Relaxed crystal structures

Zn7ReO8(O2)4 (P1), relaxed in r2SCAN:
{"group": "P1", "cell": {"a": 9.474, "b": 7.823, "c": 6.62, "alpha": 63.04, "beta": 88.21, "gamma": 47.72}, "sites": [["Re", "1a", 0.0217, -0.1177, 1.0652], ["Zn", "1a", 0.5149, 0.0207, 0.0164], ["Zn", "1a", 0.0643, 0.3983, 0.5864], ["Zn", "1a", -0.0389, 0.4517, -0.0075], ["Zn", "1a", 0.4399, 0.0659, 0.4707], ["Zn", "1a", -0.2301, 0.0114, 0.4322], ["Zn", "1a", 0.5126, 0.6571, -0.022], ["Zn", "1a", 0.6609, 0.4635, 0.5073], ["O", "1a", 0.3718, 0.4617, 0.6686], ["O", "1a", 0.3065, 0.6354, 0.7061], ["O", "1a", 0.1968, 0.8543, -0.0513], ["O", "1a", 0.1336, 0.5377, 0.2466], ["O", "1a", 0.7911, 0.0749, 0.8356], ["O", "1a", 0.9866, 0.6185, 0.7057], ["O", "1a", 0.9854, 0.9532, 0.2858], ["O", "1a", 0.5657, 0.0646, 0.2492], ["O", "1a", 0.6015, 0.3898, 0.3094], ["O", "1a", 0.7757, 0.6171, 0.1386], ["O", "1a", 0.6412, 0.5704, 0.739], ["O", "1a", 0.8737, 0.3348, 0.8558], ["O", "1a", 0.2432, 0.0863, 0.2926], ["O", "1a", 0.362, 0.9122, 0.2233], ["O", "1a", 0.3816, 1.0531, 0.7558], ["O", "1a", -0.1181, 0.4242, 0.4127]]}

Zn7Pt(O2)8 (R-3), relaxed in r2SCAN:
{"group": "R-3", "cell": {"a": 6.949, "c": 17.073}, "sites": [["Zn", "3a", 0, 0, 0], ["Zn", "9d", 0.5, 0, 0.5], ["Zn", "9e", 0.5, 0, 0], ["Pt", "3b", 0, 0, 0.5], ["O", "6c", 0, 0, 0.2071], ["O", "6c", 0, 0, 0.2942], ["O", "18f", 0.0455, 0.2699, 0.0681], ["O", "18f", 0.0458, 0.4324, 0.2387]]}

Zn7Pt(O2)8 (P-1), no spin, relaxed in r2SCAN:
{"group": "P-1", "cell": {"a": 7.106, "b": 6.861, "c": 7.016, "alpha": 60.46, "beta": 57.5, "gamma": 61.2}, "sites": [["Pt", "1a", 0, 0, 0], ["Zn", "1d", 0.5, 0, 0], ["Zn", "1c", 0, 0.5, 0], ["Zn", "1b", 0, 0, 0.5], ["Zn", "1e", 0.5, 0.5, 0], ["Zn", "1f", 0.5, 0, 0.5], ["Zn", "1g", 0, 0.5, 0.5], ["Zn", "1h", 0.5, 0.5, 0.5], ["O", "2i", 0.1982, 0.2073, 0.2117], ["O", "2i", 0.716, 0.7071, 0.6996], ["O", "2i", 0.6391, 0.252, 0.858], ["O", "2i", 0.8791, 0.7187, 0.2022], ["O", "2i", 0.1952, 0.8854, 0.7146], ["O", "2i", 0.2172, 0.6918, 0.3998], ["O", "2i", 0.3813, 0.2008, 0.6989], ["O", "2i", 0.7163, 0.3755, 0.2]]}

Zn7Pt(O2)8 (R-3), relaxed in r2SCANh:
{"group": "R-3", "cell": {"a": 6.931, "c": 17.022}, "sites": [["Zn", "3a", 0, 0, 0], ["Zn", "9d", 0.5, 0, 0.5], ["Zn", "9e", 0.5, 0, 0], ["Pt", "3b", 0, 0, 0.5], ["O", "6c", 0, 0, 0.2074], ["O", "6c", 0, 0, 0.2939], ["O", "18f", 0.0448, 0.432, 0.2389], ["O", "18f", 0.0472, 0.2709, 0.0683]]}

Zn7Pd(O2)8 (R-3), relaxed in r2SCAN:
{"group": "R-3", "cell": {"a": 6.932, "c": 17.035}, "sites": [["Zn", "3a", 0, 0, 0], ["Zn", "9d", 0.5, 0, 0.5], ["Zn", "9e", 0.5, 0, 0], ["Pd", "3b", 0, 0, 0.5], ["O", "6c", 0, 0, 0.2069], ["O", "6c", 0, 0, 0.2941], ["O", "18f", 0.0477, 0.2716, 0.0684], ["O", "18f", 0.0479, 0.433, 0.2383]]}

Zn7Rh(O2)8 (P-1), relaxed in r2SCAN:
{"group": "P-1", "cell": {"a": 6.852, "b": 6.872, "c": 6.931, "alpha": 119.57, "beta": 119.37, "gamma": 90.05}, "sites": [["Zn", "1a", 0, 0, 0], ["Zn", "1b", 0, 0, 0.5], ["Zn", "1c", 0, 0.5, 0], ["Zn", "1d", 0.5, 0, 0], ["Zn", "1e", 0.5, 0.5, 0], ["Zn", "1f", 0.5, 0, 0.5], ["Zn", "1g", 0, 0.5, 0.5], ["Rh", "1h", 0.5, 0.5, 0.5], ["O", "2i", 0.1164, 0.2099, 0.4128], ["O", "2i", 0.1866, 0.2789, 0.0577], ["O", "2i", 0.2089, 0.7937, 0.4115], ["O", "2i", 0.2096, 0.6196, 0.9125], ["O", "2i", 0.2885, 0.198, 0.896], ["O", "2i", 0.2966, 0.8817, 0.0879], ["O", "2i", 0.2991, 0.7053, 0.5871], ["O", "2i", 0.3804, 0.2963, 0.5834]]}

Zn7IrO4(O2)6 (P1), relaxed in r2SCAN:
{"group": "P1", "cell": {"a": 6.847, "b": 6.981, "c": 7.037, "alpha": 59.47, "beta": 89.23, "gamma": 59.67}, "sites": [["Ir", "1a", 0.0017, -0.0047, 0.9898], ["Zn", "1a", 0.4879, 0.0046, -0.0008], ["Zn", "1a", 0.0079, 0.4965, 0.4954], ["Zn", "1a", 0.0119, 0.4852, 0.0191], ["Zn", "1a", 0.4885, 0.0179, 0.4966], ["Zn", "1a", 0.0074, 0.0013, 0.494], ["Zn", "1a", 0.4912, 0.499, 0.0085], ["Zn", "1a", 0.4801, 0.5225, 0.4831], ["O", "1a", 0.2039, 0.4155, 0.8023], ["O", "1a", 0.2939, 0.5883, 0.7093], ["O", "1a", 0.1786, 0.6292, 0.078], ["O", "1a", 0.3171, 0.3736, 0.4517], ["O", "1a", 0.7215, 0.0701, 0.8025], ["O", "1a", 0.8008, 0.9081, 0.7061], ["O", "1a", 0.8821, 0.9196, 0.2688], ["O", "1a", 0.6177, 0.0902, 0.1974], ["O", "1a", 0.7034, 0.4122, 0.2945], ["O", "1a", 0.7837, 0.5947, 0.2068], ["O", "1a", 0.7138, 0.5791, 0.6178], ["O", "1a", 0.8047, 0.3949, 0.877], ["O", "1a", 0.1919, 0.1227, 0.3196], ["O", "1a", 0.2838, 0.9004, 0.1721], ["O", "1a", 0.3888, 0.8952, 0.8062], ["O", "1a", 0.126, 0.076, 0.725]]}

Zn7Au(O2)8 (P-1), relaxed in r2SCAN:
{"group": "P-1", "cell": {"a": 6.89, "b": 6.928, "c": 6.994, "alpha": 119.53, "beta": 118.95, "gamma": 90.05}, "sites": [["Zn", "1a", 0, 0, 0], ["Zn", "1b", 0, 0, 0.5], ["Zn", "1c", 0, 0.5, 0], ["Zn", "1d", 0.5, 0, 0], ["Zn", "1e", 0.5, 0.5, 0], ["Zn", "1f", 0.5, 0, 0.5], ["Zn", "1g", 0, 0.5, 0.5], ["Au", "1h", 0.5, 0.5, 0.5], ["O", "2i", 0.1182, 0.2131, 0.42], ["O", "2i", 0.1548, 0.2616, 0.0229], ["O", "2i", 0.2098, 0.7943, 0.4154], ["O", "2i", 0.2129, 0.6231, 0.9154], ["O", "2i", 0.2844, 0.1979, 0.8946], ["O", "2i", 0.2893, 0.7153, 0.5941], ["O", "2i", 0.2994, 0.8833, 0.0898], ["O", "2i", 0.3752, 0.2872, 0.5899]]}

Zn7Ru(O2)8 (R-3), relaxed in r2SCAN:
{"group": "R-3", "cell": {"a": 6.885, "c": 16.91}, "sites": [["Zn", "3a", 0, 0, 0], ["Zn", "9d", 0.5, 0, 0.5], ["Zn", "9e", 0.5, 0, 0], ["Ru", "3b", 0, 0, 0.5], ["O", "6c", 0, 0, 0.206], ["O", "6c", 0, 0, 0.2936], ["O", "18f", 0.0429, 0.272, 0.0679], ["O", "18f", 0.0504, 0.2682, 0.5676]]}

Zn7Ru(O2)8 (P1), relaxed in r2SCAN:
{"group": "P1", "cell": {"a": 6.87, "b": 7.034, "c": 6.875, "alpha": 59.74, "beta": 59.58, "gamma": 60.48}, "sites": [["Ru", "1a", 0.0018, -0.0101, 0.0032], ["Zn", "1a", 0.5044, -0.0103, 0.0008], ["Zn", "1a", -0.0146, 0.4955, 0.0064], ["Zn", "1a", -0.0027, 0.0062, 0.487], ["Zn", "1a", 0.5111, 0.4951, 0.0087], ["Zn", "1a", 0.5133, 0.0093, 0.4883], ["Zn", "1a", -0.002, 0.5009, 0.5], ["Zn", "1a", 0.5035, 0.5013, 0.4922], ["O", "1a", 0.2085, 0.2076, 0.202], ["O", "1a", 0.7061, 0.7079, 0.7017], ["O", "1a", 0.7952, 0.803, 0.7792], ["O", "1a", 0.2934, 0.2939, 0.2935], ["O", "1a", 0.7203, 0.1922, 0.8817], ["O", "1a", 0.8763, 0.7209, 0.1968], ["O", "1a", 0.2033, 0.8732, 0.7127], ["O", "1a", 0.1991, 0.7017, 0.3869], ["O", "1a", 0.3862, 0.1987, 0.7079], ["O", "1a", 0.6783, 0.4545, 0.1886], ["O", "1a", 0.2758, 0.804, 0.122], ["O", "1a", 0.1213, 0.2701, 0.8029], ["O", "1a", 0.8317, 0.0649, 0.2826], ["O", "1a", 0.801, 0.2918, 0.6157], ["O", "1a", 0.6129, 0.8089, 0.294], ["O", "1a", 0.2909, 0.6144, 0.7986]]}
